Relaxed crystal structures

InV2O5 (Cmcm), relaxed in r2SCAN+U:
{"group": "Cmcm", "cell": {"a": 3.654, "b": 10.014, "c": 10.604}, "sites": [["In", "4c", 0, 0.1879, 0.25], ["V", "8f", 0, 0.132, 0.5573], ["O", "4c", 0, 0.7869, 0.25], ["O", "8f", 0, 0.0456, 0.1071], ["O", "8f", 0, 0.3161, 0.0589]]}

InVO2 (C2/m), relaxed in r2SCAN+U:
{"group": "C2/m", "cell": {"a": 5.282, "b": 2.987, "c": 6.779, "beta": 103.67}, "sites": [["In", "2a", 0, 0, 0], ["V", "2d", 0, 0.5, 0.5], ["O", "4i", 0.1122, 0, 0.3421]]}
